Relaxed structures: P21/c SrNb2O6(010) on Pnma GeSe(001)

1 cell of SrNb2O6(010) on 2 of GeSe(001), with [100] along [010]; the film is strained by −0.8% and −1.7% in the plane and +1.2% along its normal. The learned potential PET-MAD placed the film on the substrate, for up to three pairs of terminations. DFT then relaxed up to 6 Å on each side of the interface, with the rest of the substrate held and the rest of the film rigid, and the same atoms of each slab alone.

The interface (40 Ge, 28 Nb, 84 O, 40 Se and 14 Sr atoms), relaxed in r2SCAN+rVV10:
206
Lattice="7.5709 0 0 0 10.9043 0 0 0 57.6" pbc="T T F"
Ge 2.84 0.512 7.096
Ge 6.625 0.512 7.096
Se 2.836 9.196 8.377
Se 6.622 9.196 8.377
Se 0.948 1.534 8.456
Se 4.733 1.534 8.456
Ge 0.944 4.102 8.921
Ge 4.729 4.102 8.921
Ge 0.943 9.579 10.056
Ge 4.728 9.579 10.056
Se 2.836 3.809 10.59
Se 6.622 3.809 10.59
Se 0.948 7.088 10.671
Se 4.733 7.088 10.671
Ge 2.839 1.29 11.242
Ge 6.625 1.29 11.242
Ge 2.841 6.818 12.367
Ge 6.627 6.818 12.367
Se 0.946 1.612 12.928
Se 4.732 1.612 12.928
Se 2.839 9.292 13.031
Se 6.625 9.292 13.031
Ge 0.946 4.108 13.511
Ge 4.732 4.108 13.511
Ge 0.946 9.56 14.734
Ge 4.732 9.56 14.734
Se 2.839 3.84 15.214
Se 6.625 3.84 15.214
Se 0.946 7.064 15.317
Se 4.732 7.064 15.317
Ge 2.839 1.344 15.797
Ge 6.625 1.344 15.797
Ge 2.839 6.796 17.019
Ge 6.625 6.796 17.019
Se 0.946 1.612 17.499
Se 4.732 1.612 17.499
Se 2.839 9.292 17.602
Se 6.625 9.292 17.602
Ge 0.946 4.108 18.082
Ge 4.732 4.108 18.082
Ge 0.946 9.56 19.305
Ge 4.732 9.56 19.305
Se 2.839 3.84 19.785
Se 6.625 3.84 19.785
Se 0.946 7.064 19.888
Se 4.732 7.064 19.888
Ge 2.839 1.344 20.368
Ge 6.625 1.344 20.368
Ge 2.839 6.796 21.591
Ge 6.625 6.796 21.591
Se 0.946 1.612 22.07
Se 4.732 1.612 22.07
Se 2.839 9.292 22.174
Se 6.625 9.292 22.174
Ge 0.946 4.108 22.653
Ge 4.732 4.108 22.653
Ge 0.946 9.56 23.876
Ge 4.732 9.56 23.876
Se 2.839 3.84 24.356
Se 6.625 3.84 24.356
Se 0.946 7.059 24.486
Se 4.734 7.059 24.483
Ge 2.837 1.33 24.891
Ge 6.627 1.335 24.933
Ge 2.841 6.797 26.185
Ge 6.624 6.805 26.199
Se 0.972 1.615 26.624
Se 4.707 1.614 26.621
Se 2.838 9.35 26.638
Se 6.628 9.357 26.667
Ge 0.871 4.107 27.337
Ge 4.81 4.107 27.339
Ge 0.966 9.972 28.263
Ge 4.716 9.982 28.252
Se 6.626 3.553 28.949
Se 2.841 3.722 28.915
Se 1.003 7.258 29.226
Se 4.676 7.261 29.24
Ge 2.837 5.917 30.208
Ge 6.629 6.422 30.602
O 1.081 10.239 31.192
O 4.617 10.239 31.192
O 6.631 8.213 31.415
O 4.447 2.35 31.773
O 1.256 2.351 31.77
Sr 6.637 3.474 32.146
O 2.844 8.288 32.168
Nb 0.922 8.511 32.209
Nb 4.764 8.512 32.203
O 6.637 0.854 32.446
Nb 1.022 0.715 32.503
Nb 4.685 0.715 32.507
Sr 2.853 3.992 32.738
O 0.67 6.865 33.126
O 5.018 6.856 33.115
O 2.852 0.417 33.172
O 0.691 9.587 33.667
O 5.007 9.582 33.663
O 0.656 4.199 33.963
O 5.052 4.194 33.964
O 2.855 5.901 34.387
O 0.643 1.345 34.479
O 5.058 1.342 34.485
Nb 1.038 6.11 34.972
Nb 4.777 6.117 34.982
O 2.849 2.93 35.055
Sr 2.852 9.598 35.072
Nb 0.886 2.956 35.417
Nb 4.754 2.954 35.41
O 6.644 6.174 35.37
Sr 6.636 10.428 35.428
O 1.351 7.673 35.982
O 4.357 7.678 35.967
O 6.633 3.068 36.053
O 1.215 4.815 36.415
O 4.488 4.82 36.408
O 1.234 10.263 36.807
O 4.469 10.27 36.813
O 6.624 8.561 37.21
O 1.348 2.223 37.267
O 4.371 2.23 37.286
Sr 6.637 4.929 37.832
O 6.651 0.658 37.871
Nb 0.838 8.386 37.859
Nb 4.717 8.381 37.88
Nb 1.085 0.624 38.221
Nb 4.777 0.636 38.202
Sr 2.854 4.077 38.247
O 2.84 8.362 38.206
O 0.572 6.788 38.809
O 5.122 6.783 38.791
O 2.866 0.45 38.872
O 5.023 9.647 39.27
O 0.685 9.656 39.271
O 0.688 4.204 39.637
O 5.02 4.194 39.637
O 2.866 5.905 40.032
O 0.567 1.34 40.093
O 5.124 1.33 40.113
O 2.84 2.897 40.7
Nb 1.083 6.076 40.686
Nb 4.772 6.088 40.704
Sr 2.854 9.536 40.662
Nb 0.838 2.933 41.048
Nb 4.718 2.928 41.027
O 6.65 6.107 41.031
Sr 6.637 10.383 41.073
O 1.348 7.673 41.642
O 4.369 7.683 41.622
O 6.624 3.114 41.696
O 1.238 4.809 42.097
O 4.465 4.818 42.092
O 1.234 10.263 42.462
O 4.469 10.27 42.468
O 1.348 2.223 42.922
O 4.371 2.23 42.941
O 6.624 8.561 42.864
O 6.651 0.658 43.526
Sr 6.637 4.929 43.487
Nb 0.838 8.386 43.513
Nb 4.717 8.381 43.534
Nb 1.085 0.624 43.876
Nb 4.777 0.636 43.856
Sr 2.854 4.077 43.901
O 2.84 8.362 43.86
O 5.122 6.783 44.446
O 2.866 0.45 44.527
O 0.572 6.788 44.464
O 5.023 9.647 44.924
O 0.685 9.656 44.926
O 0.725 4.181 45.318
O 4.989 4.173 45.316
O 2.86 5.956 45.682
O 0.56 1.339 45.753
O 5.149 1.331 45.766
Nb 1.049 6.096 46.333
Nb 4.738 6.107 46.341
Sr 2.852 9.505 46.376
O 2.854 2.883 46.54
Nb 0.886 2.894 46.741
Nb 4.8 2.897 46.737
O 6.642 6.069 46.659
Sr 6.638 10.196 46.676
O 1.205 7.722 47.245
O 4.505 7.731 47.24
O 6.638 3.177 47.343
O 1.243 4.872 47.767
O 4.464 4.875 47.761
O 1.175 10.504 48.006
O 4.531 10.505 48.007
O 1.195 2.353 48.703
O 4.521 2.356 48.709
O 6.64 8.552 48.656
Sr 6.642 5.101 49.007
O 2.854 8.432 49.126
Sr 2.857 4.037 49.307
Nb 0.938 8.262 49.279
Nb 4.773 8.266 49.279
Nb 1.02 0.536 49.539
Nb 4.69 0.539 49.539
O 6.643 0.863 49.756
O 0.761 6.648 50.031
O 4.953 6.651 50.029
O 2.856 0.858 50.242
O 0.847 9.738 50.51
O 4.867 9.738 50.511

The strained slab of P21/c SrNb2O6(010) alone (28 Nb, 84 O and 14 Sr atoms), relaxed in r2SCAN+rVV10:
126
Lattice="7.5709 0 0 0 10.9043 0 0 0 33.6" pbc="T T F"
O 1.109 10.226 7.133
O 4.594 10.227 7.134
O 6.634 8.275 7.413
O 1.245 2.356 7.683
O 4.462 2.357 7.686
O 2.85 8.184 7.91
Nb 0.879 8.476 8.136
Nb 4.817 8.479 8.133
Sr 6.64 3.421 8.219
Nb 1.032 0.69 8.41
Nb 4.677 0.691 8.413
O 6.638 0.851 8.383
Sr 2.856 4.003 8.698
O 2.853 0.436 9.11
O 0.705 6.824 9.083
O 4.993 6.818 9.077
O 0.721 9.561 9.601
O 4.981 9.558 9.6
O 0.664 4.186 9.909
O 5.049 4.183 9.911
O 0.643 1.343 10.408
O 5.062 1.342 10.413
O 2.857 5.867 10.36
Nb 1.027 6.107 10.929
Nb 4.766 6.114 10.933
O 2.852 2.917 10.982
Sr 2.853 9.6 11.016
O 6.646 6.161 11.331
Nb 0.903 2.936 11.366
Nb 4.763 2.936 11.365
Sr 6.638 10.415 11.354
O 1.355 7.669 11.932
O 4.355 7.674 11.916
O 6.636 3.052 11.99
O 1.215 4.795 12.364
O 4.492 4.799 12.358
O 1.236 10.255 12.755
O 4.471 10.263 12.761
O 1.349 2.215 13.215
O 4.372 2.223 13.234
O 6.625 8.553 13.157
O 6.652 0.65 13.819
Sr 6.638 4.921 13.78
Nb 0.839 8.378 13.806
Nb 4.718 8.373 13.827
Nb 4.779 0.629 14.149
Nb 1.086 0.616 14.168
Sr 2.856 4.069 14.194
O 2.841 8.354 14.153
O 5.123 6.775 14.739
O 2.867 0.442 14.82
O 0.574 6.78 14.757
O 0.687 9.648 15.219
O 5.024 9.639 15.217
O 0.69 4.196 15.585
O 5.021 4.187 15.585
O 0.568 1.332 16.04
O 2.867 5.897 15.979
O 5.125 1.322 16.061
O 2.841 2.889 16.647
Nb 1.085 6.068 16.633
Sr 2.856 9.528 16.61
Nb 4.774 6.08 16.652
Nb 0.839 2.925 16.996
Nb 4.72 2.92 16.975
O 6.651 6.099 16.979
Sr 6.638 10.375 17.021
O 6.625 3.107 17.644
O 1.349 7.665 17.589
O 4.37 7.675 17.57
O 1.239 4.801 18.045
O 4.467 4.811 18.04
O 1.236 10.255 18.409
O 4.471 10.263 18.416
O 6.625 8.553 18.812
O 1.349 2.215 18.869
O 4.372 2.223 18.888
Sr 6.638 4.921 19.435
O 6.652 0.65 19.473
Nb 0.839 8.378 19.461
Nb 4.718 8.373 19.482
Nb 1.086 0.616 19.823
Nb 4.779 0.629 19.804
Sr 2.856 4.069 19.849
O 2.841 8.354 19.808
O 0.574 6.78 20.411
O 5.123 6.775 20.394
O 2.867 0.442 20.474
O 0.687 9.648 20.873
O 5.024 9.639 20.872
O 0.727 4.173 21.266
O 4.99 4.166 21.263
O 2.861 5.949 21.63
O 0.562 1.331 21.701
O 5.15 1.323 21.714
Nb 1.05 6.089 22.28
Nb 4.739 6.099 22.289
Sr 2.853 9.498 22.323
O 2.855 2.875 22.487
O 6.643 6.062 22.607
Sr 6.639 10.188 22.624
Nb 0.887 2.887 22.689
Nb 4.801 2.889 22.684
O 1.206 7.714 23.192
O 4.506 7.723 23.188
O 6.64 3.169 23.29
O 1.244 4.865 23.715
O 4.465 4.868 23.709
O 1.176 10.496 23.954
O 4.532 10.497 23.954
O 6.641 8.544 24.604
O 1.196 2.345 24.651
O 4.522 2.348 24.657
Sr 6.643 5.093 24.954
O 2.855 8.424 25.073
Nb 0.94 8.255 25.227
Nb 4.774 8.259 25.227
Sr 2.858 4.029 25.254
Nb 1.021 0.528 25.487
Nb 4.691 0.531 25.486
O 6.644 0.856 25.704
O 0.762 6.64 25.979
O 4.955 6.643 25.977
O 2.857 0.85 26.19
O 0.848 9.731 26.458
O 4.868 9.73 26.459
